Relaxed structures from a DFT study of Ge on C's site at the coherent twin boundary on (111) in C (Fd-3m)

They can include metastable forms and reference structures, such as a clean host or a free molecule. Learned potentials proposed many of the starting structures, and made any amorphous part.

A guest at one site (C431Ge), relaxed in r2SCAN:
432
Lattice="7.5515 -4.3599 0 0 8.7197 0 0 0 37.0507" pbc="T T T"
C 3.77 -2.177 1.485
C 6.291 -2.179 1.49
C 0 0 1.497
C 2.519 0.001 1.49
C 5.035 0 1.493
C 1.261 2.18 1.49
C 3.782 2.183 1.485
C 6.294 2.177 1.49
C 0 4.353 1.485
C 2.517 4.36 1.493
C 5.033 4.361 1.49
C 1.258 6.537 1.49
C 5.022 -2.9 1.993
C 1.26 -0.728 2.008
C 3.775 -0.725 2.005
C 6.292 -0.729 2.005
C 0 1.455 2.008
C 2.53 1.46 1.993
C 5.037 1.453 2.005
C 1.26 3.631 2.005
C 3.777 3.635 2.005
C 6.292 3.632 2.008
C 0 5.799 1.993
C 2.515 5.813 2.005
C 5.014 -2.895 3.52
C 1.266 -0.731 3.55
C 3.776 -0.723 3.549
C 6.29 -0.729 3.549
C 0 1.461 3.55
C 2.538 1.465 3.52
C 5.038 1.451 3.549
C 1.262 3.631 3.549
C 3.776 3.637 3.549
C 6.286 3.629 3.55
C 0 5.789 3.52
C 2.514 5.811 3.549
C 6.252 -3.61 4.034
C 1.3 0.75 4.034
C 0 7.219 4.034
C 2.519 -1.455 4.067
C 5.027 -1.447 4.062
C 3.785 0.73 4.062
C 6.291 0.717 4.062
C 0 2.908 4.067
C 2.525 2.913 4.062
C 5.033 2.905 4.067
C 1.261 5.076 4.062
C 3.767 5.09 4.062
C 6.11 -3.528 5.541
C 1.442 0.832 5.541
C 0 7.055 5.541
C 2.518 -1.454 5.613
C 5.013 -1.426 5.619
C 3.81 0.731 5.619
C 6.28 0.694 5.619
C 0 2.907 5.613
C 2.539 2.933 5.619
C 5.034 2.906 5.613
C 1.272 5.054 5.619
C 3.742 5.091 5.619
C 3.766 -2.175 6.135
C 6.252 -2.143 6.124
Ge 0 0 6.132
C 2.57 0.017 6.124
C 5.035 0 6.131
C 6.282 2.126 6.124
C 1.3 2.217 6.124
C 3.786 2.185 6.135
C 0 4.348 6.135
C 2.517 4.36 6.131
C 4.982 4.376 6.124
C 1.27 6.486 6.124
C 3.77 -2.177 7.684
C 6.285 -2.179 7.69
C 2.523 0.006 7.69
C 5.035 0 7.683
C 1.267 2.181 7.69
C 3.782 2.183 7.684
C 6.296 2.172 7.69
C 0 4.353 7.684
C 2.517 4.36 7.683
C 5.029 4.366 7.69
C 1.256 6.532 7.69
C 0 0 7.899
C 5.029 -2.904 8.207
C 3.776 -0.724 8.205
C 6.291 -0.728 8.205
C 2.523 1.456 8.207
C 5.037 1.451 8.205
C 1.261 3.632 8.205
C 3.776 3.635 8.205
C 0 5.807 8.207
C 2.515 5.811 8.205
C 1.272 -0.734 8.259
C 0 1.468 8.259
C 6.28 3.625 8.259
C 5.035 -2.907 9.779
C 1.277 -0.737 9.809
C 3.779 -0.727 9.777
C 6.292 -0.725 9.777
C 0 1.474 9.809
C 2.517 1.453 9.779
C 5.033 1.451 9.777
C 1.26 3.635 9.777
C 3.774 3.633 9.777
C 6.275 3.623 9.809
C 0 5.813 9.779
C 2.519 5.811 9.777
C 3.777 -2.181 10.294
C 6.29 -2.174 10.306
C 0 0 10.315
C 2.525 -0.001 10.306
C 5.035 0 10.294
C 1.262 2.186 10.306
C 3.775 2.179 10.294
C 6.289 2.174 10.306
C 0 4.361 10.294
C 2.517 4.36 10.294
C 5.028 4.359 10.306
C 1.263 6.534 10.306
C 3.776 -2.18 11.836
C 6.29 -2.177 11.841
C 0 0 11.844
C 2.522 0.001 11.841
C 5.035 0 11.836
C 1.262 2.183 11.841
C 3.776 2.18 11.836
C 6.292 2.175 11.841
C 0 4.359 11.836
C 2.517 4.36 11.836
C 5.03 4.361 11.841
C 1.26 6.535 11.841
C 6.291 -3.632 12.354
C 2.518 -1.454 12.352
C 5.033 -1.452 12.352
C 1.261 0.728 12.354
C 3.778 0.727 12.352
C 6.293 0.724 12.352
C 0 2.907 12.352
C 2.519 2.907 12.352
C 5.034 2.906 12.352
C 1.259 5.084 12.352
C 3.774 5.087 12.352
C 0 7.264 12.354
C 6.292 -3.633 13.891
C 2.518 -1.454 13.891
C 5.034 -1.453 13.891
C 1.26 0.727 13.891
C 3.777 0.727 13.891
C 6.293 0.725 13.891
C 0 2.907 13.891
C 2.519 2.907 13.891
C 5.034 2.906 13.891
C 1.259 5.085 13.891
C 3.775 5.087 13.891
C 0 7.265 13.891
C 5.034 -2.906 14.404
C 1.259 -0.727 14.404
C 3.776 -0.727 14.404
C 6.293 -0.727 14.404
C 0 1.453 14.404
C 2.518 1.453 14.404
C 5.035 1.453 14.404
C 1.259 3.633 14.404
C 3.776 3.633 14.404
C 6.293 3.633 14.404
C 0 5.812 14.404
C 2.517 5.813 14.404
C 5.034 -2.907 15.943
C 1.259 -0.727 15.943
C 3.776 -0.727 15.943
C 6.293 -0.727 15.943
C 0 1.453 15.943
C 2.518 1.453 15.943
C 5.035 1.453 15.943
C 1.259 3.633 15.943
C 3.776 3.633 15.943
C 6.293 3.633 15.943
C 0 5.812 15.943
C 2.517 5.813 15.943
C 3.776 -2.18 16.456
C 6.293 -2.18 16.456
C 0 0 16.455
C 2.517 0 16.456
C 5.035 0 16.456
C 1.259 2.18 16.456
C 3.776 2.18 16.456
C 6.293 2.18 16.456
C 0 4.359 16.456
C 2.517 4.36 16.456
C 5.035 4.36 16.456
C 1.259 6.539 16.456
C 3.776 -2.18 17.995
C 6.293 -2.18 17.995
C 0 0 17.995
C 2.517 0 17.995
C 5.035 0 17.995
C 1.259 2.18 17.995
C 3.776 2.18 17.995
C 6.293 2.18 17.995
C 0 4.359 17.995
C 2.517 4.36 17.995
C 5.035 4.36 17.995
C 1.259 6.54 17.995
C 6.293 -3.634 18.507
C 2.517 -1.454 18.508
C 5.035 -1.454 18.508
C 1.259 0.726 18.507
C 3.776 0.726 18.508
C 6.293 0.726 18.508
C 0 2.906 18.508
C 2.517 2.906 18.508
C 5.035 2.906 18.508
C 1.259 5.086 18.508
C 3.776 5.086 18.508
C 0 7.266 18.507
C 6.293 -3.634 20.046
C 2.517 -1.454 20.046
C 5.035 -1.454 20.046
C 1.259 0.726 20.046
C 3.776 0.726 20.046
C 6.293 0.726 20.046
C 0 2.906 20.046
C 2.517 2.906 20.046
C 5.035 2.906 20.046
C 1.259 5.086 20.046
C 3.776 5.086 20.046
C 0 7.266 20.046
C 5.035 -2.907 20.559
C 1.259 -0.727 20.559
C 3.776 -0.727 20.559
C 6.293 -0.727 20.559
C 0 1.453 20.559
C 2.517 1.453 20.559
C 5.035 1.453 20.559
C 1.259 3.633 20.559
C 3.776 3.633 20.559
C 6.293 3.633 20.559
C 0 5.813 20.559
C 2.517 5.813 20.559
C 5.035 -2.907 22.098
C 1.259 -0.727 22.098
C 3.776 -0.727 22.098
C 6.293 -0.727 22.098
C 0 1.453 22.098
C 2.517 1.453 22.098
C 5.035 1.453 22.098
C 1.259 3.633 22.098
C 3.776 3.633 22.098
C 6.293 3.633 22.098
C 0 5.813 22.098
C 2.517 5.813 22.098
C 3.776 -2.18 22.611
C 6.293 -2.18 22.611
C 0 0 22.611
C 2.517 0 22.611
C 5.035 0 22.611
C 1.259 2.18 22.611
C 3.776 2.18 22.611
C 6.293 2.18 22.611
C 0 4.36 22.611
C 2.517 4.36 22.611
C 5.035 4.36 22.611
C 1.259 6.539 22.611
C 3.776 -2.18 24.15
C 6.293 -2.18 24.15
C 0 0 24.15
C 2.517 0 24.15
C 5.035 0 24.15
C 1.259 2.18 24.15
C 3.776 2.18 24.15
C 6.293 2.18 24.15
C 0 4.36 24.15
C 2.517 4.36 24.15
C 5.035 4.36 24.15
C 1.259 6.539 24.15
C 6.293 -3.634 24.663
C 2.517 -1.454 24.663
C 5.035 -1.454 24.663
C 1.259 0.726 24.663
C 3.776 0.726 24.663
C 6.293 0.726 24.663
C 0 2.906 24.663
C 2.517 2.906 24.663
C 5.035 2.906 24.663
C 1.259 5.086 24.663
C 3.776 5.086 24.663
C 0 7.266 24.663
C 6.293 -3.634 26.2
C 2.517 -1.454 26.2
C 5.035 -1.454 26.2
C 1.259 0.726 26.2
C 3.776 0.726 26.2
C 6.293 0.726 26.2
C 0 2.906 26.2
C 2.517 2.906 26.2
C 5.035 2.906 26.2
C 1.259 5.086 26.2
C 3.776 5.086 26.2
C 0 7.266 26.2
C 5.035 -2.907 26.717
C 1.259 -0.727 26.717
C 3.776 -0.727 26.717
C 6.293 -0.727 26.717
C 0 1.453 26.717
C 2.517 1.453 26.717
C 5.035 1.453 26.717
C 1.259 3.633 26.717
C 3.776 3.633 26.717
C 6.293 3.633 26.717
C 0 5.813 26.717
C 2.517 5.813 26.717
C 5.035 -2.907 28.28
C 1.259 -0.727 28.28
C 3.776 -0.727 28.28
C 6.293 -0.727 28.28
C 0 1.453 28.28
C 2.517 1.453 28.28
C 5.035 1.453 28.28
C 1.259 3.633 28.28
C 3.776 3.633 28.28
C 6.293 3.633 28.28
C 0 5.813 28.28
C 2.517 5.813 28.28
C 6.293 -3.634 28.796
C 2.517 -1.454 28.796
C 5.035 -1.454 28.796
C 1.259 0.726 28.796
C 3.776 0.726 28.796
C 6.293 0.726 28.796
C 0 2.906 28.796
C 2.517 2.906 28.796
C 5.035 2.906 28.796
C 1.259 5.086 28.796
C 3.776 5.086 28.796
C 0 7.266 28.796
C 6.293 -3.634 30.333
C 2.517 -1.454 30.334
C 5.035 -1.454 30.334
C 1.259 0.726 30.333
C 3.776 0.726 30.334
C 6.293 0.726 30.334
C 0 2.906 30.334
C 2.517 2.906 30.334
C 5.035 2.906 30.334
C 1.259 5.086 30.334
C 3.776 5.086 30.334
C 0 7.266 30.333
C 3.776 -2.18 30.847
C 6.293 -2.18 30.847
C 0 0 30.846
C 2.517 0 30.847
C 5.035 0 30.847
C 1.259 2.18 30.847
C 3.776 2.18 30.847
C 6.293 2.18 30.847
C 0 4.36 30.847
C 2.517 4.36 30.847
C 5.035 4.36 30.847
C 1.259 6.539 30.847
C 3.776 -2.18 32.385
C 6.293 -2.18 32.385
C 0 0 32.385
C 2.517 0 32.385
C 5.035 0 32.385
C 1.259 2.179 32.385
C 3.776 2.18 32.385
C 6.293 2.18 32.385
C 0 4.36 32.385
C 2.517 4.36 32.385
C 5.035 4.36 32.385
C 1.259 6.539 32.385
C 5.035 -2.907 32.898
C 1.259 -0.727 32.898
C 3.776 -0.727 32.898
C 6.293 -0.727 32.898
C 0 1.453 32.898
C 2.517 1.453 32.898
C 5.035 1.453 32.898
C 1.259 3.633 32.898
C 3.776 3.633 32.898
C 6.293 3.633 32.898
C 0 5.813 32.898
C 2.517 5.813 32.898
C 5.035 -2.907 34.438
C 1.258 -0.727 34.437
C 3.776 -0.727 34.437
C 6.293 -0.727 34.437
C 0 1.453 34.437
C 2.517 1.453 34.438
C 5.035 1.453 34.437
C 1.259 3.633 34.437
C 3.776 3.633 34.437
C 6.293 3.633 34.437
C 0 5.813 34.438
C 2.517 5.813 34.437
C 2.517 -1.453 34.949
C 5.034 -1.453 34.95
C 3.776 0.726 34.95
C 6.293 0.726 34.95
C 0 2.905 34.949
C 2.518 2.906 34.95
C 5.035 2.907 34.949
C 1.259 5.086 34.95
C 3.776 5.086 34.95
C 6.293 -3.634 34.951
C 1.259 0.726 34.951
C 0 7.266 34.951
C 6.293 -3.634 36.49
C 2.516 -1.453 36.487
C 5.034 -1.453 36.489
C 1.259 0.726 36.49
C 3.777 0.727 36.489
C 6.293 0.725 36.489
C 0 2.905 36.487
C 2.518 2.907 36.489
C 5.036 2.907 36.487
C 1.259 5.085 36.489
C 3.775 5.087 36.489
C 0 7.266 36.49
C 3.773 -2.178 36.999
C 6.293 -2.18 37.002
C 0 0 37.005
C 2.518 0 37.002
C 5.035 0 37.003
C 1.259 2.18 37.002
C 3.779 2.182 36.999
C 6.293 2.179 37.002
C 0 4.356 36.999
C 2.517 4.36 37.003
C 5.034 4.36 37.002
C 1.259 6.539 37.002

A guest at one site (C431Ge), relaxed in r2SCAN:
432
Lattice="7.5515 -4.3599 0 0 8.7197 0 0 0 37.0507" pbc="T T T"
C 6.284 -2.175 1.479
C 2.523 -0.003 1.485
C 5.035 0 1.495
C 1.259 2.185 1.485
C 3.785 2.185 1.479
C 6.294 2.178 1.495
C -0.001 4.359 1.495
C 2.518 4.359 1.495
C 5.034 4.36 1.495
C 7.547 4.356 1.485
C 1.259 6.529 1.479
C 3.776 6.538 1.495
C 5.033 -2.906 2.008
C 7.531 -2.895 1.979
C 3.778 -0.729 2.009
C 6.292 -0.726 2.008
C 2.538 1.465 1.979
C 5.036 1.453 2.008
C 1.259 3.636 2.009
C 3.777 3.634 2.008
C 6.291 3.631 2.009
C 0 5.811 2.008
C 2.518 5.811 2.008
C 1.259 7.969 1.979
C 7.536 -2.898 3.502
C 2.533 1.462 3.502
C 1.259 7.975 3.502
C 3.781 -0.73 3.556
C 6.294 -0.726 3.556
C 5.035 1.451 3.556
C 7.55 1.453 3.556
C 1.259 3.639 3.556
C 3.775 3.634 3.556
C 6.288 3.63 3.556
C 2.519 5.813 3.556
C 5.034 5.811 3.556
C 1.259 0.726 3.848
C 2.525 -1.456 4.07
C 5.04 -1.457 4.075
C 3.782 0.72 4.07
C 6.293 0.726 4.074
C 0.002 2.914 4.07
C 2.515 2.914 4.07
C 5.029 2.903 4.075
C 7.544 2.904 4.07
C 1.259 5.092 4.075
C 3.776 5.086 4.074
C 6.287 5.08 4.07
C 5.044 -1.459 5.625
C 7.54 -1.4 5.635
Ge 1.259 0.726 5.619
C 3.829 0.709 5.635
C 6.293 0.726 5.628
C 5.025 2.9 5.625
C 7.511 2.869 5.635
C 2.529 2.96 5.635
C 1.259 5.097 5.625
C 3.776 5.086 5.628
C 6.241 5.069 5.635
C 2.558 7.229 5.635
C 6.293 -2.18 6.148
C 5.069 -0.005 6.141
C 7.539 0.031 6.141
C 3.777 2.18 6.148
C 6.272 2.152 6.141
C 2.53 4.391 6.141
C 5 4.354 6.141
C 1.259 6.539 6.148
C 3.797 6.512 6.141
C 2.699 -0.106 6.217
C 1.259 2.389 6.217
C 7.37 4.254 6.217
C 6.291 -2.179 7.692
C 2.558 -0.024 7.722
C 5.044 -0.004 7.696
C 7.55 0.009 7.696
C 1.259 2.226 7.722
C 3.778 2.18 7.692
C 6.285 2.173 7.696
C 7.511 4.336 7.722
C 2.519 4.369 7.696
C 5.025 4.356 7.696
C 1.259 6.537 7.692
C 3.784 6.533 7.696
C 7.545 -2.903 8.211
C 3.796 -0.739 8.242
C 6.297 -0.725 8.213
C 5.035 1.448 8.213
C 2.524 1.457 8.211
C 7.548 1.455 8.213
C 3.772 3.635 8.213
C 6.273 3.621 8.242
C 1.259 3.656 8.242
C 2.521 5.815 8.213
C 5.034 5.808 8.213
C 1.259 7.985 8.211
C 7.55 -2.906 9.778
C 3.788 -0.734 9.792
C 6.296 -0.727 9.781
C 5.033 1.45 9.781
C 2.519 1.454 9.778
C 7.55 1.455 9.781
C 1.259 3.646 9.792
C 3.773 3.633 9.781
C 6.282 3.626 9.792
C 2.519 5.815 9.781
C 5.036 5.81 9.781
C 1.259 7.991 9.778
C 6.294 -2.181 10.297
C 2.52 -0.002 10.296
C 5.039 -0.002 10.303
C 1.259 2.182 10.296
C 3.775 2.179 10.297
C 6.29 2.177 10.303
C -0.001 4.363 10.303
C 2.518 4.363 10.303
C 5.031 4.358 10.303
C 7.549 4.358 10.296
C 1.259 6.54 10.297
C 3.779 6.536 10.303
C 6.293 -2.181 11.836
C 0 -0.001 11.835
C 2.518 -0.001 11.835
C 5.037 0 11.839
C 7.551 0.001 11.839
C 1.259 2.18 11.835
C 3.776 2.179 11.836
C 6.292 2.177 11.839
C 2.519 4.361 11.839
C 5.032 4.359 11.839
C 1.259 6.54 11.836
C 3.777 6.537 11.839
C 6.293 -3.634 12.349
C 2.518 -1.454 12.349
C 1.259 0.726 12.348
C 3.776 0.726 12.349
C 0 2.906 12.349
C 2.517 2.906 12.349
C 0 7.266 12.349
C 5.035 -1.454 12.351
C 6.293 0.726 12.354
C 5.034 2.906 12.351
C 1.259 5.087 12.351
C 3.776 5.086 12.354
C 6.293 -3.634 13.888
C 2.517 -1.454 13.888
C 5.035 -1.454 13.889
C 1.259 0.726 13.888
C 3.776 0.726 13.888
C 6.293 0.726 13.891
C 0 2.906 13.888
C 2.517 2.906 13.888
C 5.034 2.906 13.889
C 1.259 5.086 13.889
C 3.776 5.086 13.891
C 0 7.266 13.888
C 5.035 -2.907 14.402
C 1.259 -0.727 14.401
C 3.776 -0.727 14.401
C 6.293 -0.727 14.402
C 0 1.453 14.401
C 2.517 1.453 14.401
C 5.034 1.453 14.402
C 1.259 3.633 14.401
C 3.776 3.632 14.402
C 6.293 3.633 14.401
C 0 5.813 14.402
C 2.517 5.813 14.402
C 5.035 -2.907 15.941
C 1.259 -0.727 15.94
C 3.776 -0.727 15.94
C 6.293 -0.727 15.941
C 0 1.453 15.94
C 2.517 1.453 15.94
C 5.034 1.453 15.941
C 1.259 3.633 15.94
C 3.776 3.632 15.941
C 6.293 3.633 15.94
C 0 5.813 15.941
C 2.517 5.813 15.941
C 3.776 -2.18 16.454
C 6.293 -2.181 16.454
C 0 -0.001 16.453
C 2.517 -0.001 16.453
C 5.035 -0.001 16.454
C 1.259 2.179 16.453
C 3.776 2.179 16.454
C 6.293 2.179 16.454
C 0 4.359 16.454
C 2.517 4.359 16.454
C 5.035 4.359 16.454
C 1.259 6.539 16.454
C 3.776 -2.18 17.992
C 6.293 -2.181 17.993
C 0 -0.001 17.992
C 2.517 -0.001 17.992
C 5.035 -0.001 17.992
C 1.259 2.179 17.992
C 3.776 2.179 17.993
C 6.293 2.179 17.992
C 0 4.359 17.992
C 2.517 4.359 17.992
C 5.035 4.359 17.992
C 1.259 6.539 17.993
C 6.293 -3.634 18.505
C 2.517 -1.454 18.505
C 5.035 -1.454 18.505
C 1.259 0.726 18.505
C 3.776 0.726 18.505
C 6.293 0.726 18.505
C 0 2.906 18.505
C 2.517 2.906 18.505
C 5.035 2.906 18.505
C 1.259 5.086 18.505
C 3.776 5.086 18.505
C 0 7.266 18.505
C 6.293 -3.634 20.044
C 2.517 -1.454 20.044
C 5.035 -1.454 20.044
C 1.259 0.726 20.044
C 3.776 0.726 20.044
C 6.293 0.726 20.044
C 0 2.906 20.044
C 2.517 2.906 20.044
C 5.035 2.906 20.044
C 1.259 5.086 20.044
C 3.776 5.086 20.044
C 0 7.266 20.044
C 5.035 -2.907 20.557
C 1.259 -0.727 20.557
C 3.776 -0.727 20.557
C 6.293 -0.727 20.557
C 0 1.453 20.557
C 2.517 1.453 20.557
C 5.035 1.453 20.557
C 1.259 3.633 20.557
C 3.776 3.633 20.557
C 6.293 3.633 20.557
C 0 5.813 20.557
C 2.517 5.813 20.557
C 5.035 -2.907 22.096
C 1.259 -0.727 22.096
C 3.776 -0.727 22.096
C 6.293 -0.727 22.096
C 0 1.453 22.096
C 2.517 1.453 22.096
C 5.035 1.453 22.096
C 1.259 3.633 22.096
C 3.776 3.633 22.096
C 6.293 3.633 22.096
C 0 5.813 22.096
C 2.517 5.813 22.096
C 3.776 -2.18 22.609
C 6.293 -2.18 22.609
C 0 -0.001 22.609
C 2.517 0 22.609
C 5.035 -0.001 22.609
C 1.259 2.179 22.609
C 3.776 2.179 22.609
C 6.293 2.179 22.609
C 0 4.359 22.609
C 2.517 4.359 22.609
C 5.035 4.359 22.609
C 1.259 6.539 22.609
C 3.776 -2.18 24.148
C 6.293 -2.18 24.148
C 0 0 24.148
C 2.517 0 24.148
C 5.035 0 24.148
C 1.259 2.179 24.148
C 3.776 2.179 24.148
C 6.293 2.179 24.148
C 0 4.359 24.148
C 2.517 4.359 24.148
C 5.035 4.359 24.148
C 1.259 6.539 24.148
C 6.293 -3.634 24.661
C 2.517 -1.454 24.661
C 5.035 -1.454 24.661
C 1.259 0.726 24.661
C 3.776 0.726 24.661
C 6.293 0.726 24.661
C 0 2.906 24.661
C 2.517 2.906 24.661
C 5.035 2.906 24.661
C 1.259 5.086 24.661
C 3.776 5.086 24.661
C 0 7.266 24.661
C 6.293 -3.634 26.198
C 2.517 -1.454 26.198
C 5.035 -1.454 26.198
C 1.259 0.726 26.198
C 3.776 0.726 26.198
C 6.293 0.726 26.198
C 0 2.906 26.198
C 2.517 2.906 26.198
C 5.035 2.906 26.198
C 1.259 5.086 26.198
C 3.776 5.086 26.198
C 0 7.266 26.198
C 5.035 -2.907 26.715
C 1.259 -0.727 26.715
C 3.776 -0.727 26.715
C 6.293 -0.727 26.715
C 0 1.453 26.715
C 2.517 1.453 26.715
C 5.035 1.453 26.715
C 1.259 3.633 26.715
C 3.776 3.633 26.715
C 6.293 3.633 26.715
C 0 5.813 26.715
C 2.517 5.813 26.715
C 5.035 -2.907 28.278
C 1.259 -0.727 28.278
C 3.776 -0.727 28.278
C 6.293 -0.727 28.278
C 0 1.453 28.278
C 2.517 1.453 28.278
C 5.035 1.453 28.278
C 1.259 3.633 28.278
C 3.776 3.633 28.278
C 6.293 3.633 28.278
C 0 5.813 28.278
C 2.517 5.813 28.278
C 6.293 -3.634 28.794
C 2.517 -1.454 28.794
C 5.035 -1.454 28.794
C 1.259 0.726 28.794
C 3.776 0.726 28.794
C 6.293 0.726 28.794
C 0 2.906 28.794
C 2.517 2.906 28.794
C 5.035 2.906 28.794
C 1.259 5.086 28.794
C 3.776 5.086 28.794
C 0 7.266 28.794
C 6.293 -3.634 30.332
C 2.517 -1.454 30.332
C 5.035 -1.454 30.332
C 1.259 0.726 30.332
C 3.776 0.726 30.332
C 6.293 0.726 30.332
C 0 2.906 30.332
C 2.517 2.906 30.332
C 5.035 2.906 30.332
C 1.259 5.086 30.332
C 3.776 5.086 30.332
C 0 7.266 30.332
C 3.776 -2.18 30.845
C 6.293 -2.18 30.845
C 0 0 30.845
C 2.517 0 30.845
C 5.035 0 30.845
C 1.259 2.179 30.845
C 3.776 2.179 30.845
C 6.293 2.179 30.845
C 0 4.359 30.845
C 2.517 4.359 30.845
C 5.035 4.359 30.845
C 1.259 6.539 30.845
C 3.776 -2.18 32.383
C 6.293 -2.18 32.384
C 0 0 32.384
C 2.517 0 32.384
C 5.035 0 32.383
C 1.259 2.179 32.384
C 3.776 2.18 32.384
C 6.293 2.179 32.383
C 0 4.359 32.383
C 2.517 4.359 32.383
C 5.035 4.359 32.383
C 1.259 6.539 32.384
C 5.034 -2.907 32.897
C 1.259 -0.727 32.897
C 3.776 -0.727 32.896
C 6.293 -0.727 32.897
C 0 1.453 32.897
C 2.517 1.453 32.897
C 5.035 1.453 32.897
C 1.259 3.632 32.896
C 3.776 3.633 32.897
C 6.293 3.633 32.896
C 0 5.812 32.897
C 2.517 5.812 32.897
C 5.034 -2.907 34.436
C 1.259 -0.727 34.436
C 3.776 -0.727 34.434
C 6.293 -0.727 34.436
C 0 1.453 34.436
C 2.518 1.453 34.436
C 5.035 1.453 34.436
C 1.259 3.632 34.434
C 3.777 3.633 34.436
C 6.294 3.633 34.434
C 0 5.812 34.436
C 2.517 5.812 34.436
C 6.292 -3.634 34.948
C 5.033 -1.453 34.947
C 1.259 0.726 34.949
C 3.777 0.726 34.948
C 6.293 0.726 34.949
C 0 2.907 34.948
C 2.518 2.907 34.948
C 5.036 2.907 34.947
C 1.259 5.084 34.947
C 3.776 5.086 34.949
C 0 7.265 34.948
C 2.518 7.265 34.948
C 6.291 -3.633 36.487
C 5.032 -1.452 36.486
C 7.55 -1.452 36.487
C 1.259 0.726 36.489
C 3.778 0.727 36.487
C 6.293 0.726 36.49
C 2.519 2.907 36.487
C 5.037 2.908 36.486
C 1.259 5.083 36.486
C 3.776 5.086 36.49
C 0 7.264 36.487
C 2.518 7.264 36.487
C 6.287 -2.177 36.995
C 2.52 -0.002 36.999
C 5.035 0 37.003
C 1.259 2.182 36.999
C 3.782 2.183 36.995
C 6.294 2.179 37.003
C 0 4.359 37.003
C 2.518 4.359 37.003
C 5.035 4.36 37.003
C 7.549 4.358 36.999
C 1.259 6.532 36.995
C 3.776 6.539 37.003
